Relaxed surfaces of MnCu7Fe10O24 (C2/m)

Miller indices refer to the conventional cell with roughly a = 10.4 Å, b = 17.3 Å, c = 5.8 Å, beta = 123.6°. A slab's termination, or an adsorbate's site, needn't be the most stable one. Unless it was free, the lattice is the bulk crystal's, which may come from another functional.

A (100) slab (21 Cu, 30 Fe, 3 Mn and 72 O atoms, net moment 1.2 μB), relaxed in r2SCAN with the first 42 atoms held:
126
Lattice="5.7397 0 0 0 17.1498 0 0 0 26.8745" pbc="T T F"
O 3.08 8.575 11.581
O 3.047 2.858 11.703
O 5.72 2.855 11.713
O 3.047 14.292 11.703
O 5.72 14.295 11.713
O 3.077 0 11.776
Cu 4.375 1.42 11.826
Cu 4.404 4.287 11.833
Cu 4.433 7.155 11.841
Cu 4.433 9.995 11.841
Cu 4.404 12.862 11.833
Cu 4.375 15.73 11.826
O 5.732 8.575 11.89
O 0.021 5.717 11.964
O 3.088 5.72 11.954
O 0.021 11.433 11.964
O 3.088 11.429 11.954
O 5.729 0 12.086
Fe 1.513 2.829 12.815
Fe 1.565 8.575 12.837
Fe 1.513 14.321 12.815
O 1.501 1.293 13.917
O 1.559 4.336 13.906
O 1.59 7.054 13.91
O 1.59 10.096 13.91
O 1.559 12.813 13.906
O 1.501 15.856 13.917
Mn 0.132 0 14.054
Cu 3.002 0 14.054
Fe 0.132 5.717 14.054
Fe 3.002 5.683 14.054
Fe 0.132 11.432 14.054
Fe 3.002 11.467 14.054
O 4.503 1.293 14.191
O 4.445 4.336 14.202
O 4.415 7.054 14.198
O 4.415 10.096 14.198
O 4.445 12.813 14.202
O 4.503 15.856 14.191
Fe 4.492 2.829 15.293
Fe 4.439 8.575 15.272
Fe 4.492 14.321 15.293
O 0.254 0 7.329
O 2.731 0 7.34
O 2.729 5.687 7.348
O 2.729 11.462 7.348
Cu 1.491 1.416 7.397
Cu 1.483 4.295 7.399
O 0.229 5.689 7.356
Cu 1.48 7.123 7.437
Cu 1.48 10.026 7.437
O 0.229 11.46 7.356
Cu 1.483 12.855 7.399
Cu 1.491 15.734 7.397
O 0.325 2.855 7.579
O 2.653 2.857 7.584
O 0.298 8.575 7.551
O 0.325 14.294 7.579
O 2.653 14.292 7.584
O 2.692 8.575 7.732
Fe 4.366 0 8.313
Fe 4.342 5.73 8.307
Fe 4.342 11.419 8.307
O 4.375 1.511 9.416
O 4.365 4.229 9.435
O 4.365 12.921 9.435
O 4.375 15.639 9.416
O 4.309 7.274 9.458
Cu 0.067 8.575 9.546
O 4.309 9.876 9.458
Fe 0.063 2.88 9.566
Fe 2.934 2.861 9.57
Mn 2.933 8.575 9.579
Fe 0.063 14.27 9.566
Fe 2.934 14.289 9.57
O 1.481 1.526 9.814
O 1.507 4.222 9.83
O 1.548 7.287 9.811
O 1.548 9.863 9.811
O 1.507 12.927 9.83
O 1.481 15.624 9.814
Fe 1.502 0 10.828
Fe 1.554 5.74 10.854
Fe 1.554 11.41 10.854
O 0.273 0 16.051
Cu 1.685 1.47 16.133
O 0.232 5.736 16.145
O 0.232 11.414 16.145
Cu 1.685 15.68 16.133
O 2.912 5.745 16.192
Cu 1.569 7.185 16.245
Cu 1.569 9.965 16.245
O 2.912 11.405 16.192
Cu 1.612 4.321 16.254
O 0.246 8.575 16.293
Cu 1.612 12.828 16.254
O 0.295 2.889 16.397
O 2.921 8.575 16.431
O 0.295 14.261 16.397
O 3.022 2.922 16.48
O 3.022 14.228 16.48
O 2.921 0 16.764
Fe 4.451 5.826 17.289
Fe 4.451 11.324 17.289
Fe 4.693 0 17.518
Fe 0.336 2.835 18.364
Fe 3.217 3.037 18.444
Fe 3.217 14.112 18.444
Fe 0.336 14.314 18.364
Fe 1.977 0 18.488
O 4.627 1.61 18.498
O 4.385 7.254 18.537
O 4.385 9.896 18.537
O 4.627 15.539 18.498
O 4.746 4.384 18.582
Cu 0.088 8.575 18.635
Mn 2.962 8.575 18.58
O 4.746 12.766 18.582
O 1.721 4.245 18.743
O 1.721 12.905 18.743
O 1.527 7.31 18.924
O 1.527 9.84 18.924
O 1.802 1.731 18.974
O 1.802 15.418 18.974
Fe 0.642 5.703 19.097
Fe 0.642 11.447 19.097

A (010) slab (14 Cu, 20 Fe, 2 Mn and 48 O atoms), relaxed in r2SCAN:
84
Lattice="5.7397 0 0 0.1324 8.8827 0 0 0 31.5277" pbc="T T F"
Cu 1.343 2.074 7.483
O 1.596 4.019 7.496
O 0.421 0.363 7.593
O 2.929 1.728 8.493
O 2.777 6.709 8.537
Fe 4.613 1.072 8.634
O 5.665 6.44 8.594
Fe 1.243 7.773 8.591
Fe 0.128 4.521 8.738
Fe 2.774 4.861 8.714
O 5.708 2.555 8.942
O 4.231 4.406 9.843
Cu 4.313 6.72 9.941
Cu 1.606 2.148 10.023
O 1.449 4.654 10.113
O 4.461 0.036 10.202
O 1.531 8.726 10.246
O 2.891 2.251 11.429
Fe 4.438 3.237 11.364
O 0.215 1.974 11.511
O 3.138 6.652 11.453
O 5.771 6.929 11.507
Mn 0.191 8.874 11.524
Cu 3.049 8.875 11.499
Fe 1.544 5.758 11.585
O 4.402 0.14 12.793
O 1.55 8.746 12.822
Cu 1.579 2.227 12.882
O 4.468 4.27 12.934
Cu 4.433 6.657 12.889
O 1.558 4.582 13.011
Fe 4.426 1.239 14.316
O 0.224 2.337 14.336
O 2.89 2.35 14.324
Fe 3.014 4.431 14.314
O 3.112 6.523 14.325
O 5.784 6.528 14.332
Fe 1.574 7.635 14.34
Fe 0.131 4.419 14.35
O 4.433 4.288 15.684
O 1.579 4.584 15.705
O 4.383 0.143 15.823
Cu 1.535 2.218 15.766
Cu 4.471 6.66 15.762
O 1.629 8.729 15.843
O 0.176 2.082 17.203
O 2.848 2.087 17.195
Fe 4.378 3.194 17.187
Fe 1.622 5.68 17.212
O 3.16 6.778 17.192
O 5.827 6.791 17.204
Fe 0.21 8.872 17.214
Fe 3.067 8.861 17.177
O 4.362 0.141 18.517
Cu 1.497 2.216 18.639
Cu 4.515 6.668 18.646
O 1.664 8.711 18.594
O 4.353 4.305 18.706
O 1.598 4.581 18.735
Fe 4.347 1.316 19.943
O 2.835 2.488 20.021
Cu 0.113 4.434 20.028
Mn 2.994 4.433 20.004
O 3.151 6.415 20.016
O 0.202 2.211 20.075
O 5.827 6.692 20.099
Fe 1.635 7.678 20.164
O 4.334 4.285 21.282
O 1.657 4.477 21.326
O 4.252 0.213 21.414
Cu 4.542 6.589 21.504
Cu 1.377 2.279 21.586
O 1.428 8.848 21.685
O 2.905 6.996 22.586
Fe 2.931 0.08 22.79
Fe 5.578 0.42 22.814
O 2.729 1.998 22.934
Fe 4.046 3.332 22.937
Fe 1.81 5.513 22.894
O 5.58 2.267 22.99
O 0.126 6.169 23.035
O 3.357 4.805 23.935
Cu 4.279 6.515 24.045
O 4.532 8.46 24.031

A (100) slab (21 Cu, 30 Fe, 3 Mn and 72 O atoms), relaxed in r2SCAN with the first 45 atoms held:
126
Lattice="5.7397 0 0 0 17.1498 0 0 0 27.6041" pbc="T T F"
Fe 4.492 2.829 11.581
Fe 4.439 8.575 11.56
Fe 4.492 14.321 11.581
O 0.276 0 12.311
O 0.243 5.717 12.433
O 2.917 5.72 12.442
O 0.243 11.433 12.433
O 2.917 11.429 12.442
O 0.273 8.575 12.506
O 2.928 0 12.62
Cu 1.63 1.42 12.571
Cu 1.6 4.287 12.563
Cu 1.571 7.155 12.555
Cu 1.571 9.995 12.555
Cu 1.6 12.862 12.563
Cu 1.63 15.73 12.571
O 0.284 2.855 12.684
O 2.957 2.858 12.693
O 0.284 14.295 12.684
O 2.957 14.292 12.693
O 2.925 8.575 12.815
Fe 4.449 5.746 13.545
Fe 4.449 11.404 13.545
Fe 4.501 0 13.566
O 4.526 1.521 14.639
O 4.495 4.238 14.636
O 4.437 7.281 14.646
O 4.437 9.868 14.646
O 4.495 12.911 14.636
O 4.526 15.628 14.639
Fe 0.199 2.892 14.784
Fe 3.068 2.858 14.784
Cu 0.199 8.575 14.784
Mn 3.068 8.575 14.784
Fe 0.199 14.258 14.784
Fe 3.068 14.292 14.784
O 1.611 1.521 14.928
O 1.641 4.238 14.932
O 1.7 7.281 14.921
O 1.7 9.868 14.921
O 1.641 12.911 14.932
O 1.611 15.628 14.928
Fe 1.636 0 16.001
Fe 1.688 5.746 16.023
Fe 1.688 11.404 16.023
O 5.59 5.709 7.429
Cu 4.45 4.199 7.848
O 5.703 2.745 7.937
Cu 4.457 7.221 7.85
O 5.704 8.695 7.931
O 3.164 2.754 8.005
O 3.177 8.663 8.006
Cu 4.43 1.375 8.08
Fe 1.479 5.672 8.103
Cu 4.429 10.05 8.086
Cu 4.418 12.903 8.132
O 3.173 14.309 8.06
O 5.667 14.288 8.07
Cu 4.43 15.7 8.127
O 3.274 17.101 8.141
O 3.287 5.706 8.186
O 3.252 11.477 8.316
O 5.593 11.483 8.315
O 5.613 17.107 8.429
Fe 1.536 2.68 8.917
Fe 1.549 8.712 8.92
Fe 1.542 14.321 9.044
O 1.487 4.424 9.847
O 1.479 6.969 9.829
O 1.471 1.273 10.17
O 1.568 10.102 10.155
O 1.567 12.819 10.164
O 1.445 15.831 10.184
Fe 3.043 5.686 10.309
Fe 0.13 11.455 10.306
Fe 3.002 11.468 10.304
Mn 0.078 17.132 10.337
Cu 2.954 17.141 10.283
O 4.483 1.299 10.535
O 4.44 4.349 10.506
Fe 0.082 5.715 10.503
O 4.408 7.051 10.491
O 4.421 10.092 10.548
O 4.451 15.87 10.538
O 4.444 12.801 10.557
O 3.167 2.861 16.84
O 3.223 8.579 16.788
O 3.208 0.024 16.947
Cu 4.51 1.41 16.949
O 0.108 2.858 16.897
Cu 4.59 7.115 16.913
Cu 4.564 10.022 16.937
O 0.146 14.313 16.91
O 3.171 14.326 16.909
Cu 4.532 4.26 17
O 0.146 0.071 17.101
O 3.209 5.7 17.134
O 0.161 11.395 17.112
O 3.216 11.432 17.103
Cu 4.538 12.934 17.095
Cu 4.53 15.753 17.114
O 0.178 5.674 17.181
O 0.044 8.57 17.533
Fe 1.654 2.747 18.005
Fe 1.653 14.368 18.113
Fe 1.86 8.564 18.278
Fe 3.15 5.698 19.124
Fe 0.28 11.519 19.138
Fe 3.163 11.521 19.141
O 1.712 12.795 19.132
O 1.782 4.229 19.244
Fe 0.287 5.495 19.169
O 1.723 6.95 19.233
O 1.769 10.134 19.227
O 4.593 12.717 19.232
O 1.665 15.897 19.153
O 4.674 15.934 19.163
Mn 0.287 0.037 19.257
O 1.801 1.407 19.329
Fe 4.832 8.533 19.296
Cu 3.179 17.086 19.315
O 4.497 4.279 19.473
O 4.594 1.248 19.667
O 4.64 6.786 19.719
O 4.617 10.25 19.736
Fe 3.515 2.722 19.834

A (100) slab (21 Cu, 30 Fe, 3 Mn and 72 O atoms, net moment 0.3 μB), relaxed in r2SCAN with the first 45 atoms held:
126
Lattice="5.7397 0 0 0 17.1498 0 0 0 27.6041" pbc="T T F"
Fe 4.492 2.829 11.581
Fe 4.439 8.575 11.56
Fe 4.492 14.321 11.581
O 0.276 0 12.311
O 0.243 5.717 12.433
O 2.917 5.72 12.442
O 0.243 11.433 12.433
O 2.917 11.429 12.442
O 0.273 8.575 12.506
O 2.928 0 12.62
Cu 1.63 1.42 12.571
Cu 1.6 4.287 12.563
Cu 1.571 7.155 12.555
Cu 1.571 9.995 12.555
Cu 1.6 12.862 12.563
Cu 1.63 15.73 12.571
O 0.284 2.855 12.684
O 2.957 2.858 12.693
O 0.284 14.295 12.684
O 2.957 14.292 12.693
O 2.925 8.575 12.815
Fe 4.449 5.746 13.545
Fe 4.449 11.404 13.545
Fe 4.501 0 13.566
O 4.526 1.521 14.639
O 4.495 4.238 14.636
O 4.437 7.281 14.646
O 4.437 9.868 14.646
O 4.495 12.911 14.636
O 4.526 15.628 14.639
Fe 0.199 2.892 14.784
Fe 3.068 2.858 14.784
Cu 0.199 8.575 14.784
Mn 3.068 8.575 14.784
Fe 0.199 14.258 14.784
Fe 3.068 14.292 14.784
O 1.611 1.521 14.928
O 1.641 4.238 14.932
O 1.7 7.281 14.921
O 1.7 9.868 14.921
O 1.641 12.911 14.932
O 1.611 15.628 14.928
Fe 1.636 0 16.001
Fe 1.688 5.746 16.023
Fe 1.688 11.404 16.023
O 5.619 5.733 7.438
Cu 4.442 4.219 7.812
Cu 4.453 7.235 7.815
O 5.711 2.789 7.907
O 5.701 8.704 7.907
O 3.128 2.818 7.993
O 3.174 8.676 7.976
Cu 4.408 1.404 8.083
O 3.27 5.732 8.071
Cu 4.428 10.054 8.078
Cu 4.422 12.902 8.13
O 3.173 14.303 8.066
O 5.672 14.291 8.068
Fe 1.474 5.627 8.195
Cu 4.427 15.691 8.166
O 3.239 17.062 8.246
O 3.253 11.464 8.315
O 5.599 11.467 8.314
O 5.627 17.07 8.457
Fe 1.523 2.646 8.87
Fe 1.549 8.75 8.891
Fe 1.546 14.334 9.041
O 1.486 4.439 9.806
O 1.475 6.963 9.754
O 1.492 1.266 10.168
O 1.569 10.101 10.156
O 1.567 12.822 10.157
O 1.482 15.828 10.22
Fe 0.129 11.458 10.305
Fe 3.004 11.472 10.303
Mn 0.11 17.125 10.323
Cu 2.99 17.139 10.283
Fe 3.045 5.693 10.356
O 4.492 1.299 10.53
O 4.436 4.346 10.509
Fe 0.064 5.725 10.512
O 4.4 7.064 10.481
O 4.421 10.094 10.547
O 4.444 12.803 10.556
O 4.469 15.864 10.55
O 3.166 2.859 16.841
O 3.219 8.581 16.814
O 3.208 0.023 16.947
Cu 4.509 1.408 16.948
O 0.107 2.857 16.897
Cu 4.589 7.115 16.907
Cu 4.562 10.023 16.933
O 0.145 14.314 16.912
O 3.172 14.326 16.911
Cu 4.531 4.257 17.002
O 0.146 0.071 17.102
O 3.209 5.697 17.134
O 0.16 11.398 17.112
O 3.216 11.434 17.106
Cu 4.538 12.934 17.093
Cu 4.529 15.753 17.118
O 0.179 5.672 17.182
O 0.049 8.572 17.527
Fe 1.651 2.746 18.005
Fe 1.653 14.37 18.112
Fe 1.854 8.565 18.283
Fe 3.154 5.697 19.121
Fe 0.281 11.52 19.137
Fe 3.163 11.521 19.141
O 1.713 12.794 19.134
O 1.787 4.226 19.247
Fe 0.292 5.494 19.166
O 1.726 6.947 19.235
O 1.766 10.142 19.234
O 4.593 12.714 19.235
O 1.666 15.898 19.153
O 4.676 15.936 19.17
Mn 0.287 0.038 19.259
O 1.803 1.407 19.329
Fe 4.839 8.531 19.285
Cu 3.179 17.087 19.318
O 4.502 4.278 19.472
O 4.595 1.25 19.67
O 4.645 6.786 19.717
O 4.615 10.25 19.725
Fe 3.517 2.724 19.838

A (110) slab (14 Cu, 20 Fe, 2 Mn and 48 O atoms, net moment 2 μB), relaxed in r2SCAN with the first 33 atoms held:
84
Lattice="5.7397 0 0 -2.8037 9.6568 0 0 0 29.6328" pbc="T T F"
Cu 4.375 1.8 11.954
O -0.019 0.474 12.513
O 3.047 0.467 12.506
O 1.501 5.171 12.563
O -1.236 5.297 12.806
Fe -1.248 7.167 13.079
Mn 0.132 4.085 13.279
Cu 3.002 4.085 13.279
Cu 1.6 8.914 13.279
Fe 1.513 1.004 13.48
O 1.501 2.874 13.752
O 4.503 3 13.996
O 0.284 7.697 14.046
O 2.957 7.704 14.053
Cu 1.63 6.371 14.605
O 0.276 4.991 15.028
O 1.559 0.167 15.143
O 2.928 5.133 15.302
O 4.445 0.303 15.405
Fe 4.492 2.143 15.681
Cu 1.63 3.849 15.911
Fe 0.199 8.696 15.893
Fe 3.068 8.665 15.909
Fe -1.238 5.568 16.142
O -1.214 7.412 16.395
O 0.284 2.627 16.671
O 2.957 2.629 16.681
O 1.611 7.545 16.652
Cu 1.6 1.3 17.223
O -1.214 4.711 17.795
O -2.56 9.627 17.765
O 0.113 9.629 17.775
O 1.611 4.843 18.051
O 0.104 0.986 7.433
O 2.898 0.988 7.448
O -1.358 5.658 7.451
O 1.521 5.844 7.499
Fe 1.551 7.586 7.998
Cu -1.307 9.6 8.026
Fe 0.066 4.644 8.118
Fe 2.965 4.63 8.134
Fe 4.376 1.417 8.179
O 4.389 3.255 8.325
O 1.497 3.5 8.751
O 0.001 8.227 8.766
O 3.108 8.228 8.756
Cu -1.331 6.886 9.262
O 4.383 0.635 9.887
O -0.007 5.569 9.932
O 3.045 5.568 9.933
O 1.487 0.765 10.174
Fe 1.512 2.616 10.367
Fe 0.128 9.181 10.648
Cu 4.381 4.334 10.663
Fe 3.007 9.157 10.656
Fe 1.515 6.053 10.926
O 1.562 7.888 11.14
O 3.084 3.045 11.24
O -1.296 8.01 11.418
O -0.008 3.183 11.52
Fe 1.609 6.687 18.262
Fe 3.081 3.583 18.544
Cu -1.251 8.398 18.532
Fe 0.203 3.555 18.564
Fe 4.449 0.457 18.759
O 4.508 2.293 19.031
O 3.14 7.159 19.187
O 1.656 2.472 19.336
O 0.109 7.228 19.267
Cu -1.251 5.96 19.893
O 0.107 4.646 20.416
O 3.202 4.582 20.461
O 1.588 9.331 20.532
Fe 1.658 5.419 21.043
O -1.214 9.548 20.971
Fe 1.769 1.768 21.099
Mn 0.124 8.182 21.228
Cu 4.593 3.531 21.347
Cu 3.077 8.229 21.285
Cu 4.902 1.053 21.652
O 1.575 7.058 21.785
O -1.217 7.152 21.823
O 3.383 2.157 21.891
O 0.304 2.438 22.048

A (13-1) slab (21 Cu, 30 Fe, 3 Mn and 72 O atoms), relaxed in r2SCAN with the first 45 atoms held:
126
Lattice="8.8837 0 0 4.3136 12.1506 0 0 0 26.3889" pbc="T T F"
Fe 5.595 3.061 11.133
Fe 10.016 7.053 11.149
Fe 5.532 11.145 11.19
O 8.681 4.008 12.015
Cu 6.633 0.035 12.142
O 2.234 2.11 12.08
O 6.455 6.163 12.071
O 4.187 8.078 12.118
Fe 8.755 10.11 12.132
O 10.854 10.219 12.077
O 8.59 12.076 12.108
O 6.565 1.956 12.233
Cu 8.841 2.033 12.156
Cu 2.165 4.031 12.171
O 4.522 4.14 12.205
O 2.258 5.998 12.236
Fe 4.356 6.107 12.18
Cu 6.556 8.108 12.156
O 8.925 8.139 12.195
O 6.657 10.053 12.241
O 0.117 0.058 12.298
Fe 7.58 5.072 13.123
Fe 3.203 1.005 13.18
Fe 11.979 9.163 13.164
O 6.913 0.081 14.101
O 9.001 1.884 14.131
O 2.307 4.106 14.125
O 6.706 8.157 14.126
O 8.921 10.078 14.099
Mn 0 0 14.182
Cu 6.633 2.039 14.154
Fe 4.399 4.05 14.181
O 6.491 3.993 14.238
O 4.526 6.037 14.151
Cu 2.157 6.075 14.182
O 8.672 6.114 14.212
O 10.89 8.044 14.238
Fe 8.798 8.101 14.182
Cu 6.564 10.111 14.209
O 4.197 10.267 14.232
O 4.277 2.073 14.264
O 6.284 12.07 14.262
Fe 1.218 2.987 15.199
Fe 5.617 7.079 15.24
Fe 9.994 11.145 15.183
O 8.867 0.212 8.026
O 6.393 2.169 7.958
Cu 6.561 4.132 8.016
Cu 8.851 6.142 8.046
O 10.815 6.287 8.046
O 6.267 10.231 8.008
Cu 6.519 12.148 8
O 4.132 0.246 8.118
O 2.267 1.951 8.131
Fe 9.366 2.284 8.144
O 4.361 4.04 8.113
O 6.932 5.968 8.115
O 8.968 8.104 8.12
Cu 10.926 8.2 8.058
O 3.924 8.305 8.145
Fe 4.46 2.167 8.184
O 8.706 4.04 8.183
O 11.186 10.05 8.206
Fe 4.333 10.252 8.227
Fe 7.559 9.093 8.91
Fe 7.324 0.905 8.952
Fe 3.113 5.149 8.964
O 8.62 2.153 9.992
Cu 6.614 6.125 10.01
Fe 8.582 12.104 10.044
O 4.513 1.998 10.1
O 1.866 3.994 10.14
Fe 4.263 8.087 10.078
O 6.39 8.058 10.09
O 4.438 10.123 10.136
Cu 10.92 10.102 10.11
O 8.517 10.157 10.148
O 2.288 0.128 10.235
Cu 2.284 2.06 10.173
Mn 8.717 4.113 10.168
O 6.823 4.167 10.187
O 4.195 6.126 10.174
O 10.685 12.061 10.171
O 8.861 5.903 10.259
O 11.139 8.193 10.293
Fe 8.636 6.028 16.119
O 8.799 7.994 16.089
Cu 6.805 12.102 16.148
O 13.074 12.083 16.096
O 2.327 1.901 16.249
O 6.737 5.986 16.214
O 4.506 8.184 16.236
Cu 11.142 8.158 16.174
O 10.964 10.008 16.198
Cu 4.231 10.129 16.167
O 4.557 0.018 16.283
Fe 4.436 2.04 16.332
O 6.531 2.108 16.28
O 4.289 3.995 16.251
Cu 6.665 4.053 16.339
O 9.149 4.15 16.271
O 11.002 6.244 16.436
O 6.773 10.198 16.543
Fe 7.707 0.976 17.31
Fe 3.408 5.104 17.408
Fe 8.032 8.837 17.527
Cu 2.148 1.485 18.197
O 4.058 1.713 18.225
O 9.099 1.925 18.22
Fe 9.027 3.797 18.173
Mn 4.415 8.07 18.248
O 4.182 10.011 18.226
O 7.25 4.377 18.256
O 4.635 6.209 18.329
O 8.506 6.819 18.292
Fe 6.025 10.378 18.338
Fe 8.914 11.994 18.258
O 10.857 12.068 18.332
Cu 6.662 6.252 18.439
Fe 10.308 6.6 18.422
O 9.093 10.055 18.424
Cu 11.048 10.122 18.375
O 11.387 8.106 18.496
O 1.783 4.751 18.612
O 6.316 8.387 18.559
O 6.949 11.808 18.919
